Relaxed point defects in Si18C20N4Al5P (Pm)

Each is one defect in a periodic cell, named by the atoms that it adds and removes. Nearby atoms may have rearranged, and its site needn't be the most stable one. Unless it was free, the lattice is the bulk crystal's, which may come from another functional.

C in place of one P atom (Al20C81N16P3Si72, charge -1), loosely relaxed in r2SCAN:
192
Lattice="10.6704 -6.1731 -0.0008 10.6704 6.1731 -0.0008 -0.0091 0 15.1187" pbc="T T T"
C 8.004 -4.631 1.879
C 10.668 -3.088 1.875
C 2.668 -1.543 1.882
C 8.004 -1.545 1.88
C 13.34 -1.547 1.872
C 0.007 -0.001 1.887
C 5.339 -0.001 1.882
C 10.677 -0.002 1.886
C 16.009 -0.002 1.88
C 2.67 1.545 1.873
C 8.002 1.544 1.882
C 13.339 1.54 1.881
C 5.33 3.085 1.872
C 10.667 3.085 1.88
C 16.003 3.085 1.877
C 8.002 4.627 1.881
Si 9.783 -4.63 2.489
Si 7.108 -3.088 2.483
Si 12.447 -3.088 2.486
Si 4.447 -1.544 2.489
Si 9.783 -1.546 2.489
Si 15.114 -1.548 2.492
Si 1.792 0.007 2.5
Si 7.12 -0.002 2.491
Si 12.463 -0.01 2.499
Si 17.789 -0.002 2.49
Si 4.444 1.545 2.493
Si 9.781 1.54 2.491
Si 15.117 1.54 2.488
Si 7.098 3.085 2.491
Si 12.444 3.085 2.484
Si 9.781 4.63 2.491
N 12.431 -3.088 4.248
N 9.781 -4.63 4.262
N 7.097 -3.088 4.253
N 4.446 -1.546 4.261
N 9.781 -1.547 4.262
N 15.115 -1.546 4.259
N 1.808 0.011 4.275
N 7.131 -0.003 4.264
N 12.479 -0.014 4.274
N 17.802 0 4.263
N 4.445 1.542 4.26
N 9.779 1.539 4.266
N 15.117 1.543 4.26
N 7.081 3.085 4.261
N 12.432 3.085 4.255
N 9.779 4.631 4.265
Al 8.002 -4.618 4.974
Al 13.35 -4.589 5.032
Al 10.665 -3.088 4.981
Al 15.96 -3.088 5.025
Al 8.002 -1.558 4.974
Al 13.35 -1.587 5.033
Al 0.024 0.005 4.972
Al 5.344 0.004 4.972
Al 10.695 -0.009 4.971
Al 16.015 -0.007 4.971
Al 13.338 1.549 4.977
Al 7.991 1.558 4.976
Al 10.655 3.085 4.975
Al 15.991 3.085 4.973
Al 7.991 4.612 4.976
Al 13.338 4.621 4.977
C 7.99 -4.514 6.93
C 7.989 -1.662 6.929
C 0.139 0.017 6.894
C 5.442 -0.004 6.893
C 10.809 -0.02 6.893
C 16.112 0.002 6.891
C 7.967 1.662 6.931
C 13.329 1.652 6.932
C 7.968 4.508 6.931
C 13.329 4.519 6.932
C 13.394 -4.385 6.993
C 10.57 -3.087 6.967
C 15.765 -3.087 7.018
C 13.395 -1.792 6.994
C 10.57 3.085 6.964
C 15.913 3.084 6.962
Si 11.609 -4.595 7.541
P 8.859 -3.087 7.521
C 14.186 -3.088 7.534
Si 11.611 -1.579 7.542
Si 16.836 -1.572 7.538
Si 6.218 -1.54 7.538
Al 14.241 -0.054 7.542
Al 8.922 -0.003 7.541
Al 19.592 0.001 7.54
Al 3.571 0.052 7.542
Si 11.56 1.537 7.538
Si 16.888 1.537 7.537
Si 6.164 1.571 7.539
P 8.841 3.085 7.517
P 14.193 3.086 7.519
Si 11.56 4.634 7.537
C 14.212 -3.086 9.25
C 11.547 -4.631 9.449
C 8.876 -3.087 9.38
C 6.216 -1.542 9.444
C 11.548 -1.544 9.449
C 16.883 -1.541 9.444
C 6.213 1.538 9.445
C 11.55 1.542 9.444
C 16.886 1.541 9.443
C 8.875 3.085 9.378
C 14.215 3.085 9.378
C 11.55 4.63 9.444
C 3.547 -0.005 9.527
C 8.882 -0.001 9.525
C 14.217 0.003 9.527
C 19.553 -0.001 9.524
Si 7.091 -3.087 10.047
Si 12.457 -3.088 10.009
Si 15.09 -1.554 10.014
Si 4.418 1.553 10.014
Si 7.085 3.086 10.042
Si 12.428 3.086 10.046
Si 9.775 -4.644 10.052
Si 4.436 -1.526 10.052
Si 9.776 -1.53 10.052
Si 1.779 0.004 10.063
Si 7.11 0.004 10.063
Si 12.449 -0.005 10.061
Si 17.78 -0.005 10.061
Si 9.77 1.528 10.053
Si 15.106 1.524 10.052
Si 9.771 4.644 10.053
C 12.457 -3.087 11.943
C 9.772 -4.617 11.968
C 7.114 -3.087 11.96
C 4.439 -1.557 11.968
C 9.772 -1.557 11.968
C 15.104 -1.563 11.951
C 1.756 -0.002 11.977
C 7.093 -0.001 11.978
C 12.426 0.002 11.976
C 17.764 0 11.977
C 4.434 1.562 11.951
C 9.773 1.557 11.968
C 15.109 1.557 11.968
C 7.116 3.086 11.956
C 12.45 3.087 11.959
C 9.773 4.616 11.967
Si 11.554 -4.625 12.563
Si 8.886 -3.087 12.579
Si 14.221 -3.087 12.57
Si 6.215 -1.546 12.573
Si 11.554 -1.55 12.563
Si 16.88 -1.549 12.562
Si 3.546 0.004 12.551
Si 8.881 -0.001 12.561
Si 14.216 -0.005 12.55
Si 19.551 -0.001 12.56
Si 6.209 1.548 12.563
Si 11.55 1.545 12.573
Si 16.885 1.545 12.572
Si 8.884 3.086 12.579
Si 14.222 3.086 12.58
Si 11.55 4.627 12.574
C 11.551 -4.627 14.476
C 8.881 -3.087 14.483
C 14.216 -3.087 14.476
C 6.216 -1.547 14.482
C 11.551 -1.548 14.475
C 16.884 -1.546 14.475
C 3.551 0.001 14.471
C 8.886 0 14.477
C 14.221 -0.002 14.47
C 19.556 -0.001 14.477
C 6.214 1.545 14.476
C 11.55 1.545 14.482
C 16.886 1.545 14.481
C 8.881 3.085 14.484
C 14.216 3.086 14.484
C 11.551 4.627 14.482
Si 7.995 -4.632 15.089
Si 10.661 -3.087 15.088
Si 2.66 -1.541 15.089
Si 7.995 -1.543 15.089
Si 13.33 -1.545 15.085
Si -0.005 0.001 15.09
Si 5.327 0 15.087
Si 10.665 -0.003 15.089
Si 15.997 -0.002 15.086
Si 2.66 1.543 15.086
Si 7.992 1.542 15.089
Si 13.33 1.539 15.088
Si 5.322 3.086 15.087
Si 10.659 3.086 15.092
Si 15.995 3.086 15.09
Si 7.992 4.628 15.088

Al in place of one N atom (Al21C80N15P4Si72, charge +2), loosely relaxed in r2SCAN:
192
Lattice="10.6704 -6.1731 -0.0008 10.6704 6.1731 -0.0008 -0.0091 0 15.1187" pbc="T T T"
C 18.64 -1.55 1.846
C 21.233 0.001 1.771
C 18.64 1.551 1.846
C 13.314 -4.636 1.897
C 10.657 -3.08 1.857
C 15.99 -3.087 1.856
C 7.997 -1.542 1.87
C 13.327 -1.542 1.872
C 5.333 0 1.868
C 10.667 0 1.875
C 15.995 0 1.868
C 7.997 1.542 1.87
C 13.328 1.544 1.873
C 10.658 3.082 1.857
C 15.989 3.087 1.857
C 13.313 4.64 1.899
Si 9.741 -4.615 2.417
Si 4.442 -1.542 2.448
Si 4.442 1.542 2.447
Si 9.742 4.616 2.417
Si 7.095 -3.083 2.458
Si 12.431 -3.085 2.457
Si 9.774 -1.541 2.472
Si 15.108 -1.545 2.467
Si 1.626 0.003 2.49
Si 7.116 0 2.476
Si 12.448 0.001 2.476
Si 17.777 0 2.46
Si 9.774 1.541 2.471
Si 15.108 1.544 2.467
Si 7.095 3.083 2.457
Si 12.431 3.086 2.458
N 9.768 -4.608 4.207
N 7.113 -3.093 4.235
N 12.436 -3.087 4.244
N 4.518 -1.57 4.229
N 15.117 -1.545 4.25
N 17.807 -0.001 4.241
N 4.515 1.567 4.227
N 7.112 3.092 4.235
N 12.437 3.086 4.245
N 9.769 4.609 4.207
N 9.786 -1.545 4.252
N 7.137 0 4.255
N 12.467 -0.001 4.258
N 9.786 1.545 4.252
N 15.117 1.543 4.251
Al 0.025 0.001 4.669
Al 8.003 -4.62 4.941
Al 13.477 -4.492 4.894
Al 10.651 -3.087 4.943
Al 8.005 -1.557 4.949
Al 5.353 -0.001 4.947
Al 10.683 0 4.95
Al 16.027 -0.001 4.942
Al 8.005 1.557 4.949
Al 10.653 3.088 4.944
Al 13.483 4.485 4.903
Al 8.003 4.619 4.941
Al 16.032 -3.058 4.954
Al 13.344 -1.538 4.958
Al 13.344 1.536 4.959
Al 16.034 3.056 4.955
Al 1.994 -0.002 6.294
C 0.169 0 6.809
C 8.006 -4.514 6.906
C 10.566 -3.065 6.947
C 7.999 -1.662 6.914
C 13.329 -1.671 6.921
C 5.511 -0.001 6.875
C 10.787 -0.001 6.878
C 16.124 -0.001 6.871
C 7.999 1.661 6.913
C 13.331 1.668 6.922
C 10.566 3.063 6.948
C 8.004 4.513 6.906
C 13.33 -4.499 6.983
C 15.918 -3.092 6.952
C 15.917 3.088 6.954
C 13.332 4.497 6.987
P 8.846 -3.08 7.513
Si 6.253 -1.558 7.539
Si 11.561 -1.526 7.539
Si 16.9 -1.537 7.529
Al 8.92 0 7.537
Al 14.266 -0.002 7.541
Al 19.579 -0.001 7.508
Si 11.561 1.526 7.538
Si 16.901 1.535 7.529
Si 6.253 1.556 7.54
P 8.845 3.079 7.513
Si 11.494 -4.516 7.622
P 14.22 -3.054 7.552
P 14.219 3.053 7.552
Si 11.495 4.515 7.621
Al 3.827 0 7.737
C 8.878 -3.085 9.365
C 14.221 -3.085 9.392
C 6.217 -1.543 9.44
C 11.552 -1.541 9.435
C 16.89 -1.542 9.427
C 6.217 1.542 9.441
C 11.553 1.54 9.434
C 16.89 1.541 9.427
C 8.879 3.085 9.365
C 14.222 3.082 9.392
C 11.545 -4.628 9.464
C 8.882 0 9.513
C 14.22 0 9.516
C 19.571 0 9.488
C 11.545 4.627 9.462
C 3.563 -0.001 9.606
Si 7.094 -3.089 10.048
Si 17.787 0 10.048
Si 7.094 3.089 10.048
Si 9.755 -4.639 10.066
Si 12.432 -3.068 10.066
Si 4.455 -1.549 10.102
Si 9.77 -1.525 10.054
Si 15.115 -1.519 10.062
Si 1.776 -0.001 10.09
Si 7.119 -0.001 10.072
Si 12.452 0 10.069
Si 4.455 1.547 10.102
Si 9.771 1.525 10.054
Si 15.116 1.518 10.064
Si 12.433 3.069 10.066
Si 9.756 4.64 10.066
C 7.109 -3.086 11.949
C 17.756 0.001 11.947
C 7.11 3.088 11.95
C 9.764 -4.616 11.959
C 12.445 -3.085 11.958
C 4.438 -1.562 11.988
C 9.769 -1.556 11.958
C 15.102 -1.556 11.963
C 1.751 0 11.978
C 7.09 0 11.974
C 12.424 0.001 11.97
C 4.438 1.562 11.988
C 9.77 1.557 11.957
C 15.102 1.557 11.965
C 12.445 3.085 11.957
C 9.764 4.617 11.958
Si 19.533 0 12.543
Si 11.542 -4.624 12.571
Si 8.879 -3.083 12.574
Si 14.214 -3.082 12.59
Si 6.217 -1.547 12.58
Si 11.543 -1.542 12.571
Si 16.879 -1.543 12.561
Si 3.541 0 12.574
Si 8.878 0.001 12.559
Si 14.21 0 12.561
Si 6.218 1.548 12.579
Si 11.543 1.543 12.571
Si 16.879 1.545 12.562
Si 8.879 3.084 12.574
Si 14.214 3.083 12.591
Si 11.542 4.624 12.571
C 19.519 0.001 14.429
C 11.535 -4.626 14.466
C 8.871 -3.084 14.47
C 14.201 -3.089 14.485
C 6.21 -1.546 14.476
C 11.542 -1.543 14.471
C 16.869 -1.544 14.459
C 3.539 0.001 14.481
C 8.879 0 14.468
C 14.208 0.001 14.469
C 6.21 1.547 14.476
C 11.543 1.544 14.471
C 16.87 1.547 14.46
C 8.871 3.086 14.47
C 14.201 3.09 14.486
C 11.535 4.628 14.466
Si 21.291 0.001 15.029
Si 13.308 -4.639 15.091
Si 10.649 -3.082 15.07
Si 15.984 -3.084 15.073
Si 7.988 -1.541 15.079
Si 13.318 -1.541 15.08
Si 18.645 -1.542 15.057
Si 5.322 0 15.076
Si 10.655 0.001 15.079
Si 15.986 0.001 15.07
Si 7.988 1.542 15.079
Si 13.318 1.543 15.081
Si 18.645 1.544 15.057
Si 10.65 3.083 15.07
Si 15.984 3.086 15.074
Si 13.308 4.64 15.092

Al in place of one N atom (Al21C80N15P4Si72, charge +4), relaxed in r2SCAN:
192
Lattice="10.6704 -6.1731 -0.0008 10.6704 6.1731 -0.0008 -0.0091 0 15.1187" pbc="T T T"
C 8.002 -4.629 1.864
C 13.347 -4.614 1.901
C 10.664 -3.081 1.863
C 16.008 -3.081 1.858
C 8.005 -1.543 1.867
C 13.342 -1.537 1.86
C 5.346 0 1.867
C 10.673 -0.001 1.871
C 16.011 0 1.869
C 21.331 0.001 1.899
C 8.005 1.542 1.866
C 13.342 1.537 1.86
C 10.663 3.08 1.861
C 16.008 3.081 1.858
C 8.001 4.628 1.864
C 13.347 4.615 1.901
Si 1.785 0.001 2.314
Si 12.429 -3.053 2.441
Si 4.483 -1.548 2.448
Si 4.481 1.548 2.448
Si 12.428 3.051 2.438
Si 9.767 -4.606 2.454
Si 7.113 -3.083 2.455
Si 9.776 -1.536 2.47
Si 15.12 -1.54 2.462
Si 7.131 -0.001 2.471
Si 12.451 0 2.463
Si 17.791 0 2.465
Si 9.776 1.534 2.468
Si 15.12 1.54 2.462
Si 7.113 3.081 2.454
Si 9.767 4.606 2.452
N 9.756 -4.599 4.245
N 7.102 -3.078 4.233
N 12.413 -3.031 4.224
N 4.495 -1.557 4.235
N 15.116 -1.546 4.247
N 12.461 0.001 4.245
N 17.808 -0.001 4.25
N 9.777 1.538 4.248
N 15.116 1.546 4.247
N 4.495 1.557 4.236
N 12.413 3.03 4.221
N 7.104 3.077 4.232
N 9.756 4.597 4.243
N 9.777 -1.538 4.25
N 7.137 0 4.251
Al 13.477 -4.353 4.88
Al 5.376 -0.001 4.948
Al 10.679 0 4.947
Al 16.022 0 4.945
Al 21.045 -0.001 4.946
Al 13.469 4.366 4.863
Al 7.954 -4.595 4.954
Al 10.641 -3.058 4.956
Al 16.036 -3.056 4.954
Al 8.003 -1.55 4.953
Al 13.344 -1.503 4.952
Al 8.004 1.549 4.953
Al 13.343 1.508 4.953
Al 10.642 3.057 4.956
Al 16.032 3.057 4.955
Al 7.955 4.594 4.954
Al 1.89 0.001 6.217
C 7.991 -4.51 6.912
C 13.303 -4.546 6.92
C 15.908 -3.098 6.945
C 7.993 -1.66 6.914
C 13.321 -1.685 6.909
C 0.119 0.001 6.885
C 5.492 0 6.871
C 10.786 -0.001 6.874
C 16.113 0 6.872
C 7.992 1.659 6.913
C 13.321 1.681 6.91
C 15.91 3.095 6.946
C 7.989 4.509 6.912
C 13.302 4.547 6.915
C 10.557 -3.064 6.952
C 10.556 3.062 6.951
P 8.835 -3.075 7.523
P 14.218 -3.06 7.534
Si 6.247 -1.551 7.54
Si 11.553 -1.525 7.544
Si 16.884 -1.538 7.536
Al 8.918 0.001 7.542
Al 14.257 -0.001 7.541
Si 11.553 1.524 7.543
Si 16.886 1.536 7.536
Si 6.246 1.551 7.541
P 8.835 3.074 7.523
P 14.217 3.061 7.527
Si 11.468 -4.512 7.639
Al 19.51 -0.001 7.561
Si 11.469 4.511 7.635
Al 3.788 -0.001 7.701
C 8.874 -3.085 9.37
C 14.207 -3.099 9.369
C 6.215 -1.541 9.435
C 11.55 -1.54 9.434
C 16.884 -1.543 9.43
C 6.215 1.541 9.436
C 11.55 1.541 9.433
C 16.884 1.542 9.43
C 8.874 3.086 9.369
C 14.208 3.098 9.363
C 11.542 -4.627 9.468
C 8.883 0 9.514
C 14.213 0 9.51
C 19.56 0 9.515
C 11.542 4.626 9.465
C 3.552 -0.001 9.578
Si 9.749 -4.636 10.077
Si 7.09 -3.087 10.051
Si 12.426 -3.067 10.066
Si 4.453 -1.541 10.085
Si 9.768 -1.523 10.057
Si 15.11 -1.521 10.053
Si 1.775 -0.001 10.09
Si 7.119 0 10.07
Si 12.447 0.001 10.07
Si 17.777 0 10.068
Si 4.454 1.539 10.086
Si 9.769 1.525 10.056
Si 15.11 1.521 10.053
Si 7.091 3.087 10.051
Si 12.427 3.068 10.065
Si 9.75 4.637 10.077
C 7.113 -3.086 11.95
C 9.769 -4.615 11.969
C 12.45 -3.086 11.958
C 4.44 -1.56 11.973
C 9.773 -1.556 11.959
C 15.107 -1.557 11.957
C 1.755 0 11.979
C 7.093 0 11.971
C 12.428 0.001 11.969
C 17.765 0.001 11.968
C 4.44 1.56 11.975
C 9.774 1.557 11.958
C 15.107 1.559 11.956
C 7.114 3.087 11.95
C 12.451 3.086 11.956
C 9.77 4.617 11.968
Si 11.546 -4.624 12.568
Si 8.882 -3.081 12.575
Si 14.222 -3.084 12.578
Si 6.221 -1.546 12.572
Si 11.546 -1.541 12.568
Si 16.886 -1.547 12.564
Si 3.549 -0.001 12.558
Si 8.882 0.001 12.556
Si 14.214 0 12.552
Si 19.549 0 12.559
Si 6.222 1.546 12.572
Si 11.547 1.542 12.568
Si 16.886 1.548 12.564
Si 8.883 3.081 12.575
Si 14.222 3.084 12.577
Si 11.547 4.623 12.567
C 11.55 -4.624 14.479
C 8.879 -3.085 14.472
C 14.218 -3.083 14.482
C 6.219 -1.546 14.472
C 11.551 -1.544 14.47
C 16.886 -1.544 14.466
C 3.553 0 14.475
C 8.885 -0.001 14.465
C 14.223 0 14.46
C 19.553 0 14.473
C 6.218 1.546 14.472
C 11.551 1.543 14.47
C 16.886 1.545 14.466
C 8.879 3.085 14.472
C 14.218 3.083 14.481
C 11.55 4.625 14.477
Si -0.01 0 15.049
Si 13.331 4.627 15.049
Si 7.991 -4.626 15.07
Si 5.332 -3.089 15.071
Si 10.653 -3.077 15.07
Si 7.996 -1.54 15.074
Si 13.329 -1.535 15.068
Si 5.34 0 15.068
Si 10.66 -0.001 15.072
Si 15.999 0 15.068
Si 2.661 1.545 15.051
Si 7.997 1.539 15.073
Si 13.329 1.535 15.068
Si 5.332 3.089 15.071
Si 10.653 3.077 15.068
Si 7.991 4.626 15.07

Al in place of one N atom (Al21C80N15P4Si72, charge -2), loosely relaxed in r2SCAN:
192
Lattice="10.6704 -6.1731 -0.0008 10.6704 6.1731 -0.0008 -0.0091 0 15.1187" pbc="T T T"
C 13.357 -4.577 1.786
C 21.287 -0.001 1.789
C 13.357 4.574 1.784
C 10.668 -3.093 1.883
C 16.002 -3.076 1.854
C 7.999 -1.543 1.88
C 13.346 -1.534 1.854
C 18.662 -1.543 1.855
C 5.321 0 1.892
C 10.67 -0.001 1.886
C 16.008 -0.001 1.866
C 7.999 1.542 1.88
C 13.346 1.533 1.854
C 18.662 1.542 1.854
C 10.668 3.092 1.883
C 16.003 3.075 1.854
Si 1.781 -0.003 2.299
Si 9.769 -4.647 2.479
Si 7.102 -3.093 2.47
Si 12.46 -3.081 2.473
Si 4.427 -1.563 2.484
Si 9.781 -1.552 2.497
Si 15.116 -1.541 2.473
Si 7.104 -0.001 2.498
Si 12.461 -0.001 2.477
Si 17.786 -0.001 2.473
Si 15.117 1.539 2.473
Si 4.427 1.562 2.485
Si 9.78 1.55 2.496
Si 7.102 3.092 2.47
Si 12.46 3.08 2.472
Si 9.769 4.646 2.478
N 9.646 -4.591 4.242
N 7.098 -3.088 4.242
N 12.457 -2.934 4.232
N 4.543 -1.654 4.243
N 4.544 1.653 4.244
N 12.457 2.936 4.233
N 7.099 3.087 4.243
N 9.649 4.59 4.242
N 9.78 -1.556 4.266
N 15.126 -1.52 4.256
N 7.109 -0.001 4.268
N 12.464 0.001 4.252
N 17.779 -0.001 4.253
N 15.126 1.519 4.255
N 9.78 1.553 4.266
Al 1.835 0.004 4.499
Al 10.694 -3.152 4.944
Al 5.247 -0.001 4.944
Al 10.692 3.148 4.944
Al 16.035 -3.038 4.979
Al 7.995 -1.554 4.957
Al 18.617 -1.571 4.971
Al 13.352 -1.491 4.978
Al 10.68 -0.001 4.953
Al 16.022 -0.001 4.969
Al 13.351 1.492 4.978
Al 7.994 1.552 4.957
Al 18.615 1.57 4.971
Al 16.034 3.037 4.979
Al 13.498 -4.292 5.118
Al 21.027 0.001 5.087
Al 13.497 4.297 5.113
C 7.983 -4.513 6.936
C 7.985 -1.661 6.922
C 13.338 -1.636 6.945
C 5.433 -0.001 6.877
C 10.78 -0.001 6.884
C 16.125 0 6.899
C 13.338 1.636 6.945
C 7.985 1.66 6.921
C 7.983 4.513 6.937
C 10.578 -3.089 6.951
C 15.916 -3.07 6.984
C 0.053 -0.001 7.018
C 10.578 3.087 6.951
C 15.916 3.069 6.983
C 13.349 -4.437 7.055
C 13.347 4.437 7.052
P 8.858 -3.085 7.51
Si 6.213 -1.54 7.529
Si 11.558 -1.542 7.529
Al 3.556 0 7.504
Al 8.913 0 7.531
Si 6.213 1.539 7.529
Si 11.557 1.541 7.529
P 8.858 3.084 7.51
Si 11.555 -4.622 7.551
P 14.205 -3.043 7.586
Si 16.896 -1.541 7.553
Al 14.264 0 7.561
Al 19.553 0 7.595
Si 16.895 1.541 7.553
P 14.204 3.044 7.584
Si 11.554 4.622 7.551
C 8.883 -3.086 9.375
C 14.236 -3.053 9.427
C 6.217 -1.541 9.439
C 11.553 -1.541 9.44
C 6.217 1.541 9.439
C 11.554 1.541 9.44
C 8.883 3.086 9.375
C 14.235 3.055 9.426
C 11.555 -4.623 9.461
C 16.892 -1.538 9.454
C 3.55 0 9.518
C 8.885 0 9.519
C 14.226 0 9.538
C 16.892 1.538 9.454
C 11.555 4.623 9.46
C 19.542 0 9.561
Si 7.096 -3.085 10.048
Si 7.097 3.085 10.048
Si 9.776 -4.643 10.061
Si 12.436 -3.08 10.058
Si 4.439 -1.527 10.056
Si 9.775 -1.527 10.053
Si 15.121 -1.516 10.081
Si 1.784 0 10.066
Si 7.115 0 10.063
Si 12.453 0 10.067
Si 17.782 0 10.085
Si 4.439 1.528 10.056
Si 9.776 1.528 10.053
Si 15.121 1.517 10.082
Si 12.436 3.081 10.058
Si 9.776 4.644 10.06
C 9.772 -4.612 11.966
C 7.117 -3.085 11.958
C 12.452 -3.079 11.959
C 4.443 -1.557 11.962
C 9.776 -1.555 11.966
C 15.119 -1.546 11.971
C 1.761 0.001 11.974
C 7.096 0.001 11.975
C 12.432 0 11.978
C 17.758 0 11.978
C 15.119 1.547 11.971
C 4.443 1.558 11.963
C 9.776 1.556 11.966
C 7.116 3.086 11.958
C 12.452 3.081 11.959
C 9.772 4.613 11.965
Si 19.545 0 12.547
Si 11.551 -4.624 12.568
Si 8.888 -3.085 12.584
Si 14.229 -3.077 12.567
Si 6.215 -1.544 12.577
Si 11.553 -1.545 12.579
Si 16.888 -1.543 12.576
Si 3.55 0 12.557
Si 8.882 0 12.565
Si 14.223 0 12.566
Si 6.215 1.545 12.577
Si 11.552 1.546 12.579
Si 16.888 1.544 12.576
Si 8.888 3.086 12.584
Si 14.23 3.078 12.567
Si 11.551 4.625 12.568
C 14.227 -3.07 14.443
C 19.538 0 14.436
C 14.228 3.07 14.443
C 11.547 -4.624 14.458
C 8.882 -3.084 14.482
C 6.215 -1.544 14.48
C 11.55 -1.545 14.481
C 16.887 -1.544 14.468
C 3.552 0 14.454
C 8.885 0 14.476
C 14.223 0 14.463
C 6.215 1.545 14.48
C 11.55 1.545 14.481
C 16.887 1.545 14.468
C 8.881 3.085 14.482
C 11.547 4.624 14.458
Si 13.336 -4.611 15.054
Si 10.664 -3.093 15.095
Si 15.992 -3.081 15.079
Si 7.991 -1.543 15.094
Si 13.336 -1.542 15.077
Si 18.661 -1.539 15.077
Si 5.317 0 15.094
Si 10.663 0 15.095
Si 15.999 0 15.077
Si 21.313 0 15.05
Si 7.991 1.543 15.094
Si 13.336 1.541 15.077
Si 18.661 1.539 15.076
Si 10.664 3.093 15.095
Si 15.993 3.081 15.078
Si 13.337 4.611 15.052

Al in place of one N atom (Al21C80N15P4Si72, charge +3, atomic moments summing to 0.4 μB), loosely relaxed in r2SCAN:
192
Lattice="10.6704 -6.1731 -0.0008 10.6704 6.1731 -0.0008 -0.0091 0 15.1187" pbc="T T T"
C 21.284 0.001 1.837
C 13.332 -4.622 1.893
C 10.66 -3.081 1.859
C 15.999 -3.084 1.858
C 8.001 -1.542 1.867
C 13.335 -1.539 1.864
C 18.657 -1.548 1.856
C 5.339 0 1.867
C 10.67 0 1.873
C 16.003 0 1.869
C 8.001 1.542 1.867
C 13.335 1.54 1.865
C 18.656 1.548 1.855
C 10.66 3.081 1.86
C 15.999 3.085 1.858
C 13.331 4.625 1.895
Si 9.755 -4.612 2.434
Si 12.43 -3.068 2.445
Si 4.46 -1.545 2.447
Si 1.717 0.002 2.422
Si 4.46 1.545 2.446
Si 12.431 3.069 2.446
Si 9.755 4.612 2.435
Si 7.104 -3.082 2.456
Si 9.775 -1.538 2.469
Si 15.114 -1.542 2.464
Si 7.123 0 2.473
Si 12.45 0 2.468
Si 17.784 0 2.462
Si 9.775 1.538 2.47
Si 15.114 1.543 2.464
Si 7.104 3.082 2.456
N 9.765 -4.604 4.226
N 7.107 -3.086 4.235
N 12.423 -3.057 4.231
N 4.499 -1.56 4.233
N 15.116 -1.545 4.248
N 17.809 -0.001 4.246
N 15.116 1.544 4.248
N 4.497 1.559 4.232
N 7.106 3.084 4.234
N 12.424 3.057 4.233
N 9.766 4.604 4.227
N 9.78 -1.541 4.25
N 7.135 0 4.253
N 12.464 -0.001 4.251
N 9.78 1.541 4.251
Al 21.216 0.001 4.815
Al 7.98 -4.608 4.948
Al 13.464 -4.428 4.878
Al 10.646 -3.07 4.948
Al 5.365 -0.001 4.946
Al 10.681 0 4.947
Al 16.026 -0.001 4.942
Al 10.647 3.069 4.949
Al 13.468 4.422 4.885
Al 7.98 4.607 4.948
Al 16.03 -3.059 4.953
Al 8.004 -1.553 4.951
Al 13.343 -1.522 4.953
Al 13.344 1.52 4.954
Al 8.004 1.553 4.951
Al 16.031 3.056 4.954
Al 1.949 -0.002 6.273
C 0.143 -0.001 6.847
C 7.998 -4.513 6.909
C 10.561 -3.064 6.948
C 15.914 -3.094 6.949
C 7.997 -1.662 6.913
C 13.325 -1.677 6.914
C 5.503 0 6.871
C 10.787 -0.001 6.874
C 16.119 -0.001 6.87
C 7.997 1.66 6.914
C 13.325 1.675 6.914
C 10.561 3.062 6.949
C 15.913 3.093 6.95
C 7.998 4.511 6.91
C 13.317 -4.52 6.951
C 13.317 4.518 6.953
P 8.84 -3.078 7.518
P 14.219 -3.056 7.54
Si 6.251 -1.555 7.539
Si 11.558 -1.525 7.541
Si 16.893 -1.536 7.532
Al 8.92 0 7.539
Al 14.262 -0.001 7.54
Al 19.545 -0.001 7.536
Si 11.557 1.524 7.541
Si 16.893 1.535 7.532
Si 6.25 1.554 7.539
P 8.84 3.077 7.519
P 14.219 3.055 7.542
Si 11.479 -4.512 7.631
Si 11.479 4.511 7.631
Al 3.813 0 7.72
C 8.876 -3.084 9.368
C 14.215 -3.092 9.378
C 6.216 -1.542 9.437
C 11.551 -1.54 9.434
C 16.887 -1.543 9.428
C 6.216 1.541 9.437
C 11.551 1.54 9.434
C 16.887 1.543 9.428
C 8.876 3.084 9.368
C 14.215 3.091 9.378
C 11.543 -4.627 9.465
C 8.882 0 9.512
C 14.217 0 9.512
C 19.565 0 9.503
C 11.543 4.626 9.466
C 3.557 0 9.592
Si 7.092 -3.088 10.049
Si 7.092 3.088 10.05
Si 9.752 -4.637 10.072
Si 12.43 -3.067 10.065
Si 4.454 -1.544 10.094
Si 9.769 -1.524 10.056
Si 15.112 -1.52 10.058
Si 1.775 0 10.091
Si 7.119 0 10.071
Si 12.45 0 10.069
Si 17.781 0 10.057
Si 4.454 1.544 10.094
Si 9.769 1.524 10.056
Si 15.113 1.519 10.058
Si 12.43 3.068 10.066
Si 9.752 4.638 10.072
C 7.112 -3.086 11.949
C 7.112 3.087 11.949
C 9.767 -4.616 11.964
C 12.448 -3.085 11.957
C 4.439 -1.561 11.981
C 9.772 -1.556 11.958
C 15.105 -1.556 11.959
C 1.752 0.001 11.979
C 7.091 0.001 11.972
C 12.426 0.001 11.968
C 17.761 0.001 11.957
C 4.439 1.562 11.981
C 9.772 1.557 11.958
C 15.105 1.558 11.959
C 12.448 3.086 11.957
C 9.767 4.617 11.964
Si 11.544 -4.623 12.571
Si 8.881 -3.082 12.575
Si 14.218 -3.083 12.584
Si 6.22 -1.546 12.576
Si 11.545 -1.542 12.57
Si 16.883 -1.546 12.562
Si 3.544 0 12.567
Si 8.88 0 12.557
Si 14.212 0 12.555
Si 19.541 0 12.553
Si 6.22 1.547 12.576
Si 11.545 1.543 12.57
Si 16.883 1.547 12.562
Si 8.881 3.082 12.575
Si 14.218 3.084 12.584
Si 11.544 4.624 12.572
C 11.543 -4.626 14.473
C 8.875 -3.085 14.471
C 14.21 -3.085 14.482
C 6.214 -1.546 14.474
C 11.547 -1.544 14.47
C 16.878 -1.544 14.462
C 3.544 0.001 14.477
C 8.883 0 14.466
C 14.216 0.001 14.462
C 19.537 0.001 14.453
C 6.214 1.547 14.474
C 11.547 1.544 14.47
C 16.878 1.545 14.462
C 8.875 3.086 14.472
C 14.21 3.087 14.482
C 11.543 4.628 14.473
Si 21.311 0.001 15.047
Si 13.32 -4.632 15.073
Si 10.652 -3.08 15.069
Si 15.993 -3.084 15.071
Si 7.992 -1.54 15.075
Si 13.324 -1.538 15.072
Si 18.653 -1.545 15.064
Si 5.329 0 15.071
Si 10.658 0 15.075
Si 15.993 0 15.069
Si 7.992 1.541 15.075
Si 13.324 1.539 15.073
Si 18.653 1.545 15.064
Si 10.652 3.081 15.07
Si 15.993 3.085 15.071
Si 13.32 4.633 15.074
